Relaxed structures: R-3 La4Ti3O12(10-14) on P63mc ZnO(11-20)

1 cell of La4Ti3O12(10-14) on 2 of ZnO(11-20), with [1-210] along [1-100]; the film is strained by +0.9% and −3.7% in the plane and +1.2% along its normal. The learned potential PET-MAD placed the film on the substrate, for up to three pairs of terminations. DFT then relaxed up to 6 Å on each side of the interface, with the rest of the substrate held and the rest of the film rigid, and the same atoms of each slab alone.

The interface (20 La, 116 O, 15 Ti and 56 Zn atoms), relaxed in r2SCAN+rVV10:
207
Lattice="0 5.5981 0 -10.4037 0 0 0 0 56" pbc="T T F"
O -7.161 0.98 7.015
O -1.96 0.98 7.015
O -9.762 4.628 7.017
O -4.56 4.628 7.017
Zn -5.339 0.711 7.26
Zn -0.137 0.711 7.26
Zn -7.939 4.895 7.263
Zn -2.737 4.895 7.263
O -9.773 1.843 8.636
O -4.571 1.843 8.636
Zn -7.803 1.911 8.585
Zn -2.601 1.911 8.585
Zn -5.202 3.692 8.584
Zn 0 3.692 8.584
O -7.171 3.761 8.635
O -1.97 3.761 8.635
O -7.186 0.95 10.233
O -1.984 0.95 10.233
O -9.786 4.651 10.234
O -4.584 4.651 10.234
Zn -5.211 0.916 10.267
Zn -0.009 0.916 10.267
Zn -7.811 4.683 10.268
Zn -2.61 4.683 10.268
O -9.776 1.866 11.856
Zn -7.801 1.866 11.856
O -4.574 1.866 11.856
Zn -2.599 1.866 11.856
Zn -10.402 3.732 11.856
O -7.175 3.732 11.856
Zn -5.2 3.732 11.856
O -1.974 3.732 11.856
Zn -10.402 0.933 13.472
O -7.175 0.933 13.472
Zn -5.2 0.933 13.472
O -1.974 0.933 13.472
O -9.776 4.665 13.472
Zn -7.801 4.665 13.472
O -4.574 4.665 13.472
Zn -2.599 4.665 13.472
O -9.776 1.866 15.088
Zn -7.801 1.866 15.088
O -4.574 1.866 15.088
Zn -2.599 1.866 15.088
Zn -10.402 3.732 15.088
O -7.175 3.732 15.088
Zn -5.2 3.732 15.088
O -1.974 3.732 15.088
Zn -10.402 0.933 16.704
O -7.175 0.933 16.704
Zn -5.2 0.933 16.704
O -1.974 0.933 16.704
O -9.776 4.665 16.704
Zn -7.801 4.665 16.704
O -4.574 4.665 16.704
Zn -2.599 4.665 16.704
O -9.776 1.866 18.32
Zn -7.801 1.866 18.32
O -4.574 1.866 18.32
Zn -2.599 1.866 18.32
Zn -10.402 3.732 18.32
O -7.175 3.732 18.32
Zn -5.2 3.732 18.32
O -1.974 3.732 18.32
Zn -10.402 0.933 19.936
O -7.175 0.933 19.936
Zn -5.2 0.933 19.936
O -1.974 0.933 19.936
O -9.776 4.665 19.936
Zn -7.801 4.665 19.936
O -4.574 4.665 19.936
Zn -2.599 4.665 19.936
O -9.776 1.866 21.552
Zn -7.801 1.866 21.552
O -4.574 1.866 21.552
Zn -2.599 1.866 21.552
Zn -10.402 3.732 21.552
O -7.175 3.732 21.552
Zn -5.2 3.732 21.552
O -1.974 3.732 21.552
O -7.144 0.922 23.107
Zn -0.04 0.918 23.134
Zn -7.835 4.694 23.114
Zn -5.17 0.927 23.177
O -2.004 0.9 23.162
Zn -2.59 4.618 23.202
O -9.806 4.653 23.213
O -4.567 4.652 23.182
Zn -7.855 1.932 24.614
O -9.813 1.888 24.713
O -7.17 3.763 24.708
Zn -2.583 1.803 24.81
O -4.55 1.875 24.791
Zn -5.191 3.738 24.809
O -1.977 3.672 24.816
Zn -0.004 3.762 24.908
O -7.139 1.016 26.167
Zn -7.859 4.796 26.196
Zn -0.005 0.923 26.32
O -1.97 0.759 26.384
Zn -5.197 0.933 26.387
Zn -2.627 4.479 26.496
O -4.606 4.66 26.463
O -9.815 4.669 26.581
Zn -7.628 2.274 27.585
O -9.533 1.943 27.73
O -7.254 4.078 27.901
Zn -2.583 1.491 28.043
O -4.553 1.9 28.038
O -2.223 3.425 28.061
Zn -5.337 3.782 28.08
Zn -0.325 3.331 28.335
O -6.757 1.155 28.987
La -8.763 0.069 29.131
Ti -5.096 0.857 29.628
O -2.915 0.622 29.814
O -5.056 4.607 29.848
O -0.594 2.003 29.948
O -0.449 4.722 29.915
La -3.022 3.496 30.468
Ti -1.277 0.633 30.925
O -4.965 1.848 31.133
O -8.107 4.682 31.107
O -7.996 1.945 31.241
La -10.011 3.276 31.796
O -10.145 0.755 32.097
O -2.117 1.982 32.157
Ti -8.18 0.509 32.317
O -1.829 4.778 32.323
La -6.457 3.309 32.615
O -4.082 3.751 32.872
O -6.464 0.148 32.98
La -4.149 0.586 33.184
O -8.811 4.636 33.611
Ti -2.454 3.352 33.762
O -8.425 1.888 33.877
O -0.477 3.036 34.18
La -0.585 0.533 34.385
O -2.755 1.794 34.706
O -5.473 2.128 34.744
Ti -9.114 3.357 34.969
O -2.378 4.599 35.171
O -5.093 4.96 35.261
La -7.266 0.563 35.564
O -7.363 3.694 35.704
O -9.713 4.891 36.035
Ti -5.423 3.362 36.145
O -9.365 2.115 36.469
La -3.665 0.564 36.792
O -1.266 0.939 36.85
O -3.814 2.977 37.008
La -1.411 3.354 37.062
O -6.124 1.808 37.387
Ti -10.06 0.553 37.71
O -5.764 4.632 37.823
O -8.118 0.223 38.156
La -8.216 3.348 38.29
O -10.391 4.555 38.597
O -2.698 4.915 38.687
Ti -6.368 0.558 38.885
O -10.035 1.8 39.087
O -2.347 2.161 39.177
La -4.52 3.362 39.48
O -4.616 0.895 39.621
O -6.966 2.092 39.952
Ti -2.676 0.563 40.062
O -6.618 4.914 40.385
La -0.918 3.363 40.709
O -8.922 3.738 40.767
O -1.067 0.178 40.924
La -9.068 0.555 40.979
O -3.377 4.607 41.304
Ti -7.314 3.352 41.627
O -3.018 1.832 41.74
O -5.372 3.022 42.073
La -5.469 0.549 42.206
O -7.644 1.756 42.513
O -10.355 2.116 42.604
Ti -3.621 3.357 42.802
O -7.288 4.599 43.004
O -10.004 4.96 43.094
La -1.703 0.585 43.413
O -1.878 3.686 43.584
O -4.322 4.817 43.913
Ti -10.308 3.363 44.008
O -3.912 2.104 44.221
La -8.56 0.55 44.568
O -6.201 0.944 44.712
O -8.664 3.037 44.799
La -6.28 3.358 45.205
Ti -4.49 0.593 45.368
O -0.48 1.92 45.398
O -2.553 0.314 45.64
O -0.25 4.633 45.696
La -2.635 3.366 46.072
O -7.716 4.843 46.554
O -4.716 4.778 46.641
O -4.556 1.868 46.778
Ti -1.08 0.499 46.976
O -7.509 2.112 47.009
La -9.562 3.245 47.152
Ti -7.7 0.544 47.82
O -1.852 1.918 47.797
O -9.633 0.661 47.867
O -1.955 4.83 47.951
La -4.129 0.466 48.451
O -6.36 0.325 49.009

The strained slab of R-3 La4Ti3O12(10-14) alone (20 La, 60 O and 15 Ti atoms), relaxed in r2SCAN+rVV10:
95
Lattice="0 5.5981 0 -10.4037 0 0 0 0 33.6" pbc="T T F"
O -6.285 0.946 6.638
La -8.483 0.75 7.202
O -0.229 1.766 7.687
O -3.069 0.729 7.767
Ti -4.964 0.708 7.86
O -0.851 4.619 8.001
La -3.13 3.55 8.553
Ti -1.252 0.652 8.709
O -5.145 4.75 8.709
O -8.183 4.872 8.856
O -7.995 1.985 9.079
O -5.034 1.951 9.161
La -10.074 3.344 9.633
O -10.176 0.746 10.02
O -1.983 2.185 9.962
Ti -8.238 0.528 10.294
O -1.965 4.956 10.383
La -6.442 3.38 10.551
O -4.079 3.66 10.926
O -6.54 0.201 10.967
La -4.168 0.579 11.127
O -8.782 4.595 11.451
Ti -2.428 3.396 11.708
O -8.46 1.886 11.785
O -0.455 3.087 12.106
La -0.615 0.561 12.285
O -2.722 1.78 12.59
O -5.484 2.136 12.703
Ti -9.117 3.379 12.899
O -2.381 4.62 13.101
O -5.096 4.981 13.191
La -7.269 0.585 13.494
O -7.366 3.715 13.635
O -9.716 4.912 13.966
Ti -5.426 3.383 14.076
O -9.367 2.136 14.399
La -3.668 0.586 14.723
O -1.268 0.96 14.781
O -3.817 2.998 14.938
La -1.414 3.376 14.993
O -6.127 1.83 15.318
Ti -10.063 0.575 15.641
O -5.767 4.653 15.754
O -8.121 0.244 16.087
La -8.218 3.37 16.221
O -10.394 4.577 16.527
O -2.701 4.937 16.618
Ti -6.37 0.58 16.816
O -10.038 1.821 17.018
O -2.349 2.182 17.108
La -4.522 3.384 17.411
O -4.619 0.916 17.551
O -6.969 2.113 17.883
Ti -2.679 0.584 17.992
O -6.621 4.935 18.316
La -0.921 3.385 18.64
O -8.925 3.759 18.698
O -1.07 0.199 18.855
La -9.071 0.577 18.91
O -3.38 4.629 19.234
Ti -7.316 3.374 19.557
O -3.02 1.854 19.671
O -5.374 3.043 20.004
La -5.471 0.571 20.137
O -7.647 1.777 20.444
O -10.358 2.138 20.535
Ti -3.624 3.379 20.733
O -7.291 4.62 20.935
O -10.006 4.981 21.025
La -1.705 0.606 21.343
O -1.881 3.707 21.515
O -4.325 4.839 21.843
Ti -10.311 3.385 21.939
O -3.915 2.125 22.152
La -8.563 0.572 22.498
O -6.204 0.965 22.643
O -8.667 3.058 22.73
La -6.283 3.38 23.135
Ti -4.493 0.614 23.299
O -0.483 1.941 23.329
O -2.556 0.335 23.57
O -0.253 4.654 23.627
La -2.638 3.387 24.002
O -7.719 4.864 24.485
O -4.719 4.799 24.572
O -4.559 1.889 24.709
Ti -1.083 0.52 24.907
O -7.512 2.134 24.94
La -9.565 3.267 25.082
O -1.854 1.939 25.728
Ti -7.703 0.566 25.751
O -9.636 0.683 25.798
O -1.958 4.851 25.882
La -4.132 0.487 26.382
O -6.363 0.346 26.94

The interface (20 La, 116 O, 15 Ti and 56 Zn atoms), relaxed in r2SCAN+rVV10:
207
Lattice="0 5.5981 0 -10.4037 0 0 0 0 56" pbc="T T F"
O -7.161 0.98 6.875
O -1.96 0.98 6.875
O -9.762 4.628 6.878
O -4.56 4.628 6.878
Zn -5.339 0.711 7.121
Zn -0.137 0.711 7.121
Zn -7.939 4.895 7.123
Zn -2.737 4.895 7.123
Zn -7.803 1.911 8.446
Zn -2.601 1.911 8.446
Zn -5.202 3.692 8.444
Zn 0 3.692 8.444
O -9.773 1.843 8.497
O -4.571 1.843 8.497
O -7.171 3.761 8.496
O -1.97 3.761 8.496
O -7.186 0.95 10.093
Zn -5.211 0.916 10.127
O -1.984 0.95 10.093
Zn -0.009 0.916 10.127
O -9.786 4.651 10.094
Zn -7.811 4.683 10.129
O -4.584 4.651 10.094
Zn -2.61 4.683 10.129
O -9.776 1.866 11.716
Zn -7.801 1.866 11.716
O -4.574 1.866 11.716
Zn -2.599 1.866 11.716
Zn -10.402 3.732 11.716
O -7.175 3.732 11.716
Zn -5.2 3.732 11.716
O -1.974 3.732 11.716
Zn -10.402 0.933 13.332
O -7.175 0.933 13.332
Zn -5.2 0.933 13.332
O -1.974 0.933 13.332
O -9.776 4.665 13.332
Zn -7.801 4.665 13.332
O -4.574 4.665 13.332
Zn -2.599 4.665 13.332
O -9.776 1.866 14.948
Zn -7.801 1.866 14.948
O -4.574 1.866 14.948
Zn -2.599 1.866 14.948
Zn -10.402 3.732 14.948
O -7.175 3.732 14.948
Zn -5.2 3.732 14.948
O -1.974 3.732 14.948
Zn -10.402 0.933 16.564
O -7.175 0.933 16.564
Zn -5.2 0.933 16.564
O -1.974 0.933 16.564
O -9.776 4.665 16.564
Zn -7.801 4.665 16.564
O -4.574 4.665 16.564
Zn -2.599 4.665 16.564
O -9.776 1.866 18.18
Zn -7.801 1.866 18.18
O -4.574 1.866 18.18
Zn -2.599 1.866 18.18
Zn -10.402 3.732 18.18
O -7.175 3.732 18.18
Zn -5.2 3.732 18.18
O -1.974 3.732 18.18
Zn -10.402 0.933 19.796
O -7.175 0.933 19.796
Zn -5.2 0.933 19.796
O -1.974 0.933 19.796
O -9.776 4.665 19.796
Zn -7.801 4.665 19.796
O -4.574 4.665 19.796
Zn -2.599 4.665 19.796
O -9.776 1.866 21.412
Zn -7.801 1.866 21.412
O -4.574 1.866 21.412
Zn -2.599 1.866 21.412
Zn -10.402 3.732 21.412
O -7.175 3.732 21.412
Zn -5.2 3.732 21.412
O -1.974 3.732 21.412
O -7.141 0.893 22.951
Zn -5.173 0.929 23.044
Zn -0.028 0.911 22.986
Zn -7.784 4.647 23.04
O -9.765 4.667 23.013
Zn -2.614 4.658 23.036
O -1.998 0.937 23.051
O -4.585 4.643 23.061
Zn -7.842 1.848 24.493
O -9.809 1.873 24.575
O -7.174 3.679 24.642
Zn -0.005 3.741 24.619
O -4.545 1.852 24.668
Zn -2.582 1.896 24.672
Zn -5.198 3.712 24.693
O -1.98 3.773 24.676
O -7.087 0.799 25.952
Zn -0.069 0.935 26.174
O -9.766 4.707 26.202
Zn -5.148 0.897 26.289
Zn -7.8 4.613 26.278
Zn -2.579 4.707 26.332
O -2.036 1.006 26.379
O -4.564 4.61 26.352
Zn -7.69 1.804 27.436
O -9.686 1.933 27.631
Zn -2.817 2.124 27.844
Zn -0.054 3.755 27.783
O -7.135 3.596 27.855
O -1.949 3.783 27.913
O -4.69 1.797 27.968
Zn -5.154 3.734 27.98
O -7.316 0.502 28.849
O -9.404 4.399 29.293
Ti -7.67 4.304 29.679
La -9.423 1.264 29.814
O -5.228 4.325 29.899
La -5.713 1.236 30.362
O -3.371 2.355 30.381
O -7.587 2.713 30.67
O -0.353 2.623 31.22
Ti -3.944 3.88 31.244
O -7.657 5.387 31.297
O -0.101 0.036 31.6
La -2.227 1.178 32.05
O -2.333 4.324 32.086
O -4.571 0.074 32.175
Ti -0.389 3.981 32.37
O -4.552 2.917 32.693
La -6.848 4.059 33.141
La -9.075 1.221 33.217
O -6.722 1.576 33.166
O -9.175 3.644 33.257
O -1.091 2.523 33.764
Ti -5.123 1.21 33.954
O -0.734 5.343 34.12
O -3.128 0.925 34.413
La -3.24 4.013 34.604
O -5.412 5.201 34.782
O -8.121 5.557 34.996
Ti -1.382 1.211 35.178
O -5.05 2.452 35.38
O -7.765 2.813 35.47
La -9.938 4.015 35.773
O -10.034 1.547 35.914
O -1.98 2.744 36.245
Ti -8.095 1.215 36.355
O -1.632 5.566 36.678
La -6.336 4.016 37.002
O -3.937 4.39 37.06
O -6.485 0.83 37.217
La -4.082 1.208 37.272
O -8.795 5.26 37.597
Ti -2.328 4.004 37.92
O -8.436 2.485 38.033
O -0.386 3.674 38.366
La -0.483 1.202 38.5
O -2.659 2.408 38.806
O -5.369 2.768 38.897
Ti -9.039 4.01 39.095
O -2.303 5.251 39.297
O -5.018 0.014 39.387
La -7.191 1.216 39.69
O -7.287 4.346 39.83
O -9.637 5.543 40.162
Ti -5.348 4.014 40.271
O -9.289 2.767 40.595
La -3.589 1.217 40.919
O -1.19 1.591 40.977
O -3.738 3.629 41.134
La -1.336 4.007 41.189
O -6.048 2.461 41.513
Ti -9.985 1.206 41.836
O -5.689 5.284 41.95
O -8.043 0.875 42.283
La -8.14 4.001 42.416
O -10.316 5.207 42.723
O -2.623 5.567 42.814
Ti -6.292 1.211 43.012
O -9.96 2.452 43.214
O -2.271 2.813 43.304
La -4.457 4.008 43.572
O -4.543 1.533 43.732
O -6.959 2.65 44.106
Ti -2.577 1.242 44.2
O -6.538 5.514 44.454
La -0.801 4.019 44.852
O -8.845 4.409 44.916
O -0.965 0.855 45.049
La -8.945 1.231 45.066
O -3.174 5.135 45.333
O -3.111 2.337 45.913
Ti -7.256 4.081 45.907
O -5.32 3.723 46.116
La -5.425 1.287 46.161
O -7.533 2.429 46.748
O -10.211 2.704 46.69
Ti -3.612 4.232 46.849
O -7.334 5.454 47.035
La -1.762 1.169 47.535
O -10.161 5.542 47.492
O -1.996 4.052 47.743
O -4.138 0.122 47.757
Ti -10.377 3.745 48.211
La -8.66 1.28 48.586
O -8.815 3.676 49.039
O -0.465 2.099 49.138

The strained slab of R-3 La4Ti3O12(10-14) alone (20 La, 60 O and 15 Ti atoms), relaxed in r2SCAN+rVV10:
95
Lattice="0 5.5981 0 -10.4037 0 0 0 0 33.6" pbc="T T F"
O -8.848 3.7 6.653
O -7.386 0.419 6.937
La -9.364 1.637 7.301
Ti -7.592 4.324 7.811
O -5.684 4.033 8.12
O -3.569 2.331 8.229
La -5.929 1.298 8.534
O -7.875 2.592 8.802
O -0.351 2.596 8.977
Ti -4.064 3.829 9.137
O -0.117 5.568 9.21
O -7.818 5.309 9.375
La -2.24 1.161 9.816
O -2.373 4.301 9.841
O -4.574 0.07 10.05
Ti -0.42 3.997 10.117
O -4.531 2.887 10.619
La -9.12 1.204 10.875
O -6.694 1.527 10.998
O -9.277 3.624 11.116
La -6.903 3.984 11.157
O -1.181 2.504 11.543
Ti -5.099 1.169 11.831
O -0.756 5.369 11.864
O -3.147 0.883 12.266
La -3.212 4.009 12.424
O -5.418 5.18 12.671
O -8.139 5.559 12.805
Ti -1.388 1.21 12.989
O -5.055 2.451 13.191
O -7.77 2.813 13.281
La -9.943 4.014 13.584
O -10.04 1.547 13.724
O -1.986 2.744 14.056
Ti -8.1 1.215 14.165
O -1.638 5.566 14.489
La -6.342 4.015 14.813
O -3.942 4.39 14.871
O -6.491 0.829 15.028
La -4.088 1.207 15.083
O -8.801 5.259 15.408
Ti -2.333 4.004 15.73
O -8.441 2.484 15.844
O -0.392 3.674 16.177
La -0.489 1.201 16.31
O -2.664 2.408 16.617
O -5.375 2.768 16.708
Ti -9.045 4.009 16.906
O -2.308 5.25 17.108
O -5.024 0.014 17.198
La -7.196 1.215 17.501
O -7.293 4.346 17.641
O -9.643 5.543 17.973
Ti -5.353 4.014 18.082
O -9.295 2.767 18.406
La -3.595 1.216 18.729
O -1.196 1.591 18.788
O -3.744 3.628 18.945
La -1.341 4.006 19
O -6.054 2.46 19.324
Ti -9.99 1.205 19.647
O -5.694 5.283 19.76
O -8.049 0.875 20.093
La -8.146 4 20.227
O -10.321 5.207 20.534
O -2.628 5.567 20.624
Ti -6.298 1.21 20.822
O -9.965 2.451 21.024
O -2.277 2.813 21.114
La -4.463 4.008 21.383
O -4.548 1.532 21.543
O -6.964 2.649 21.917
Ti -2.582 1.241 22.011
O -6.543 5.513 22.265
La -0.806 4.019 22.662
O -8.851 4.408 22.727
O -0.971 0.854 22.86
La -8.95 1.231 22.877
O -3.18 5.135 23.143
O -3.116 2.336 23.724
Ti -7.261 4.081 23.718
O -5.326 3.723 23.926
La -5.43 1.286 23.972
O -10.217 2.703 24.501
O -7.538 2.428 24.559
Ti -3.618 4.231 24.66
O -7.339 5.453 24.845
La -1.767 1.169 25.346
O -10.166 5.541 25.303
O -4.143 0.121 25.568
O -2.002 4.051 25.553
Ti -10.382 3.744 26.022
La -8.665 1.279 26.396
O -8.82 3.675 26.849
O -0.47 2.099 26.948
